Relaxed structures from a DFT study of the fcc Cu(111) / C11b WSi2(110) junction

They can include metastable forms and reference structures, such as a clean host or a free molecule. Learned potentials proposed many of the starting structures, and made any amorphous part.

The stack (15 Cu, 10 Si and 5 W atoms), relaxed in r2SCAN under constraints:
30
Lattice="4.4606 0 0 -2.2303 3.8472 0 0 0 33" pbc="T T F"
Cu 2.949 0 6.5
Cu 0.719 1.282 6.5
Cu 2.949 2.565 6.5
Cu 1.467 0 8.54
Cu 3.698 1.282 8.54
Cu 1.467 2.565 8.54
Cu 2.225 1.289 10.574
Cu -0.022 2.564 10.578
Cu 2.225 3.84 10.574
Cu 2.978 0.001 12.607
Cu 0.747 1.28 12.607
Cu 2.973 2.564 12.644
Cu 1.508 0.011 14.665
Cu -0.722 1.268 14.665
Cu 1.461 2.563 14.676
Si 0.725 1.286 16.753
Si 0.725 3.839 16.753
W 2.942 2.562 16.923
Si 2.946 1.281 19.095
W 0.718 2.562 19.136
Si -1.514 3.845 19.095
Si 0.708 1.284 21.381
W 2.938 2.564 21.404
Si 0.708 3.843 21.381
Si 2.935 1.29 23.67
W 0.705 2.564 23.67
Si -1.525 3.839 23.67
Si 0.705 1.29 25.953
W 2.935 2.564 25.953
Si 0.705 3.839 25.953

The stack (15 Cu, 10 Si and 5 W atoms), relaxed in r2SCAN under constraints:
30
Lattice="4.4606 0 0 -2.2303 3.8472 0 0 0 33" pbc="T T F"
Cu 2.949 0 6.5
Cu 0.719 1.282 6.5
Cu 2.949 2.565 6.5
Cu 1.467 0 8.54
Cu 3.698 1.282 8.54
Cu 1.467 2.565 8.54
Cu 4.443 0.002 10.571
Cu 2.212 1.28 10.571
Cu -0.016 2.564 10.583
Cu 2.966 0.005 12.626
Cu 0.736 1.276 12.626
Cu 2.952 2.564 12.611
Cu 1.454 0.011 14.663
Cu 3.685 1.269 14.662
Cu 1.504 2.564 14.673
Si 2.241 1.287 16.747
Si -2.22 3.84 16.747
W 0.024 2.563 16.915
Si 0.022 1.282 19.088
W 2.251 2.563 19.127
Si 0.022 3.845 19.088
Si 2.262 1.285 21.373
W 0.032 2.565 21.397
Si -2.199 3.844 21.373
Si 0.035 1.291 23.662
W 2.266 2.565 23.662
Si 0.035 3.84 23.662
Si 2.266 1.291 25.945
W 0.035 2.565 25.945
Si -2.195 3.84 25.945

The stack (15 Cu, 10 Si and 5 W atoms), relaxed in r2SCAN under constraints:
30
Lattice="4.4606 0 0 -2.2303 3.8472 0 0 0 33" pbc="T T F"
Cu 2.949 0 6.5
Cu 0.719 1.282 6.5
Cu 2.949 2.565 6.5
Cu 1.467 0 8.54
Cu 3.698 1.282 8.54
Cu 1.467 2.565 8.54
Cu 4.434 0 10.574
Cu 2.219 1.274 10.573
Cu -0.011 2.572 10.573
Cu 0.732 1.283 12.611
Cu 2.962 2.563 12.611
Cu 0.738 3.846 12.644
Cu 2.2 1.292 14.671
Cu -0.031 2.552 14.671
Cu -2.216 3.846 14.683
Si 0.751 1.275 16.757
Si -1.479 2.568 16.757
W 0.764 3.845 16.928
Si 2.993 1.28 19.1
Si 0.763 2.564 19.1
W -1.469 3.845 19.14
Si 0.772 1.278 21.386
Si -1.458 2.567 21.386
W 0.773 3.846 21.409
Si 3.007 1.274 23.675
Si 0.777 2.572 23.675
W -1.453 3.847 23.675
Si 0.777 1.274 25.958
Si -1.453 2.572 25.958
W 0.777 3.847 25.958

The stack (15 Cu, 10 Si and 5 W atoms), relaxed in r2SCAN under constraints:
30
Lattice="4.4606 0 0 -2.2303 3.8472 0 0 0 33" pbc="T T F"
Cu 2.949 0 6.5
Cu 0.719 1.282 6.5
Cu 2.949 2.565 6.5
Cu 1.467 0 8.54
Cu 3.698 1.282 8.54
Cu 1.467 2.565 8.54
Cu 4.437 0 10.578
Cu 2.222 1.275 10.574
Cu -0.008 2.572 10.574
Cu 2.969 0 12.643
Cu 0.742 1.284 12.607
Cu 2.973 2.563 12.607
Cu 1.454 0 14.673
Cu -0.731 1.295 14.666
Cu 1.5 2.552 14.666
Si 0.714 1.277 16.752
Si 2.944 2.57 16.752
W 2.932 0 16.921
W 0.707 0 19.134
Si 2.935 1.282 19.094
Si 0.705 2.565 19.094
Si 0.697 1.279 21.378
Si 2.928 2.567 21.378
W 0.697 3.847 21.402
Si 2.924 1.274 23.667
Si 0.694 2.572 23.667
W -1.536 3.846 23.667
Si 0.694 1.274 25.95
Si 2.924 2.572 25.95
W 0.694 3.846 25.95

The stack (15 Cu, 10 Si and 5 W atoms), relaxed in r2SCAN under constraints:
30
Lattice="4.4606 0 0 -2.2303 3.8472 0 0 0 33" pbc="T T F"
Cu 2.949 0 6.5
Cu 0.719 1.282 6.5
Cu 2.949 2.565 6.5
Cu 1.467 0 8.54
Cu 3.698 1.282 8.54
Cu 1.467 2.565 8.54
Cu 4.448 0.006 10.571
Cu 2.229 1.28 10.577
Cu -0.003 2.577 10.572
Cu 2.988 0.009 12.637
Cu 0.75 1.296 12.606
Cu -1.477 2.577 12.607
Cu 1.487 0.03 14.654
Cu -0.733 1.319 14.668
Cu 1.509 2.562 14.671
Si 0.737 1.269 16.735
Si 2.962 2.56 16.737
W 0.739 3.822 16.93
Si -0.344 0.618 19.058
W 1.85 1.91 19.093
Si -0.416 3.203 19.057
Si 1.85 0.631 21.321
W -0.38 1.911 21.347
Si 1.851 3.19 21.323
Si 4.083 0.637 23.608
W 1.853 1.911 23.608
Si -0.377 3.186 23.608
Si 1.853 0.637 25.891
W -0.377 1.911 25.891
Si 1.853 3.186 25.891

One of the parted halves (15 Cu atoms), relaxed in r2SCAN with the first 6 atoms held:
15
Lattice="4.4606 0 0 -2.2303 3.8472 0 0 0 33" pbc="T T F"
Cu 2.949 0 6.5
Cu 0.719 1.282 6.5
Cu 2.949 2.565 6.5
Cu 1.467 0 8.54
Cu 3.698 1.282 8.54
Cu 1.467 2.565 8.54
Cu 4.445 0 10.575
Cu 2.215 1.283 10.575
Cu -0.015 2.566 10.575
Cu 2.963 0.001 12.612
Cu 0.734 1.284 12.611
Cu 2.964 2.566 12.612
Cu 1.473 0.002 14.627
Cu 3.703 1.283 14.626
Cu 1.471 2.565 14.627

One of the parted halves (10 Si and 5 W atoms), relaxed in r2SCAN with the first 6 atoms held:
15
Lattice="4.4606 0 0 -2.2303 3.8472 0 0 0 33" pbc="T T F"
Si 0.035 1.291 23.662
W 2.266 2.565 23.662
Si 0.035 3.84 23.662
Si 2.266 1.291 25.945
W 0.035 2.565 25.945
Si -2.195 3.84 25.945
Si 2.272 1.309 16.776
Si -2.188 3.818 16.774
W 0.043 2.565 16.934
Si 0.041 1.289 19.079
W 2.271 2.566 19.131
Si 0.041 3.842 19.079
Si 0.038 0.001 21.378
Si 2.268 1.283 21.378
W 0.038 2.565 21.395
